Relaxed structures from a DFT study of the aqueous cleavage of the Si-O bond of SiF2-O in the ring SiF2O(SiH2O) (a cluster model of strained SiO2) by HF2⁻; 3 further explicit waters

They can include metastable forms and fragments. Learned potentials proposed many of the starting structures.

The reactants' complex (4 F, 9 H, 5 O and 2 Si atoms, charge -1, singlet), relaxed in B3LYP-D4 in a continuum of water:
20
pbc="F F F"
F 0.9 0.807 3.27
Si 0.42 0.776 1.76
F 0.102 -0.743 1.481
O -0.747 1.877 1.421
Si 0.3 2.711 0.357
O 1.466 1.51 0.723
F 0.695 -1.479 -1.774
F -0.741 0.219 -1.23
O -1.026 -3.309 -0.619
O -2.785 -1.107 -0.064
O 3.002 -0.274 -0.99
H -0.128 2.747 -1.041
H 0.692 4.015 0.911
H -0.046 -0.588 -1.5
H -0.339 -2.756 -1.048
H -1.707 -2.654 -0.36
H -2.81 -0.877 0.876
H -2.081 -0.534 -0.446
H 2.626 0.425 -0.426
H 2.208 -0.765 -1.301

The products' complex (4 F, 9 H, 5 O and 2 Si atoms, charge -1, singlet), relaxed in B3LYP-D4 in a continuum of water:
20
pbc="F F F"
F 1.828 -0.393 1.519
Si 1.871 1.058 0.741
F 2.58 2.341 1.467
O 1.179 1.221 -0.744
Si -0.256 1.614 -1.436
O -1.386 0.437 -1.203
F 3.355 0.626 0.075
F 0.416 1.468 1.552
O -1.906 -0.081 1.374
O -0.452 -2.168 -1.577
O -0.311 -2.339 1.185
H -0.039 1.685 -2.893
H -0.734 2.905 -0.891
H -1.114 -2.735 -1.999
H -1.222 0.535 1.699
H -1.683 0.263 -0.263
H -0.848 -1.267 -1.573
H -0.337 -2.377 0.199
H 0.501 -1.84 1.383
H -1.441 -0.954 1.386

An intermediate (4 F, 9 H, 5 O and 2 Si atoms, charge -1, singlet), relaxed in B3LYP-D4 in a continuum of water:
20
pbc="F F F"
F 0.834 0.981 1.385
Si 1.396 -0.477 0.882
F 1.946 -0.879 2.395
O 2.926 -0.569 0.18
Si 2.579 -0.091 -1.379
O 0.996 0.1 -0.957
F -0.62 1.65 -1.705
F -1.786 -1.844 -0.923
O -2.632 0.355 -0.535
O 0.284 -1.675 0.83
O -1.985 1.072 1.999
H 2.826 -1.161 -2.365
H 3.263 1.16 -1.765
H 0.123 0.954 -1.364
H -2.148 0.389 2.668
H -2.467 0.579 0.421
H -2.183 -0.886 -0.751
H -0.343 -1.713 0.079
H -1.014 1.125 1.931
H -1.995 0.928 -1.027

An intermediate (4 F, 9 H, 5 O and 2 Si atoms, charge -1, singlet), relaxed in B3LYP-D4 in a continuum of water:
20
pbc="F F F"
F -1.982 1.662 -1.517
Si -1.334 0.605 -0.379
F -2.445 1.056 0.783
O -0.108 1.802 0.187
Si 1.064 1.378 -0.891
O 0.081 0.176 -1.488
F 0.552 -1.919 -2.488
F -2.226 -0.68 -0.965
O 0.67 -2.744 0.107
O -0.683 -0.637 0.923
O 0.412 1.035 2.736
H 1.389 2.421 -1.887
H 2.301 0.86 -0.267
H 0.334 -0.974 -2.072
H 0.728 -2.603 -0.863
H 1.589 -2.751 0.418
H -0.251 -0.21 1.708
H -0.125 -1.421 0.623
H 0.261 1.595 1.937
H -0.225 1.349 3.395

An intermediate (4 F, 9 H, 5 O and 2 Si atoms, charge -1, singlet), relaxed in B3LYP-D4 in a continuum of water:
20
pbc="F F F"
F -3.188 -1.984 -1.532
Si -1.99 -1.143 -0.735
F -2.034 0.066 -1.827
O -2.859 -1.14 0.721
Si -1.734 -0.299 1.63
O -0.776 -0.204 0.284
F -0.871 -2.271 -1.085
F 2.721 -1.044 2.472
O 1.862 -0.838 0.217
O 2.692 1.45 -1.024
O 0.097 2.221 -0.68
H -1.164 -1.102 2.73
H -2.239 1.001 2.114
H 2.358 -0.944 1.527
H 0.888 -0.649 0.241
H 2.254 -0.053 -0.246
H 2.891 1.326 -1.965
H 1.771 1.816 -0.999
H -0.268 1.359 -0.365
H -0.409 2.43 -1.479

An intermediate (4 F, 9 H, 5 O and 2 Si atoms, charge -1, singlet), relaxed in B3LYP-D4 in a continuum of water:
20
pbc="F F F"
F -1.466 1.265 1.993
Si 0.158 0.959 1.743
F 0.543 2.527 1.982
O 1.859 0.47 1.506
Si 1.817 -0.588 2.769
O 0.218 -0.158 3.029
F -2.189 -0.535 -3.261
F -0.016 -1.17 -3.559
O 1.438 -0.331 -1.557
O -2.45 0.675 -0.962
O -0.19 0.567 0.117
H 2.701 -0.242 3.902
H 1.976 -2.009 2.396
H 1.925 -1.091 -1.201
H -1.104 -0.858 -3.419
H 0.523 0.186 -0.556
H -3.113 0.189 -0.447
H 0.912 -0.68 -2.328
H -2.391 0.208 -1.84
H -1.15 0.615 -0.305
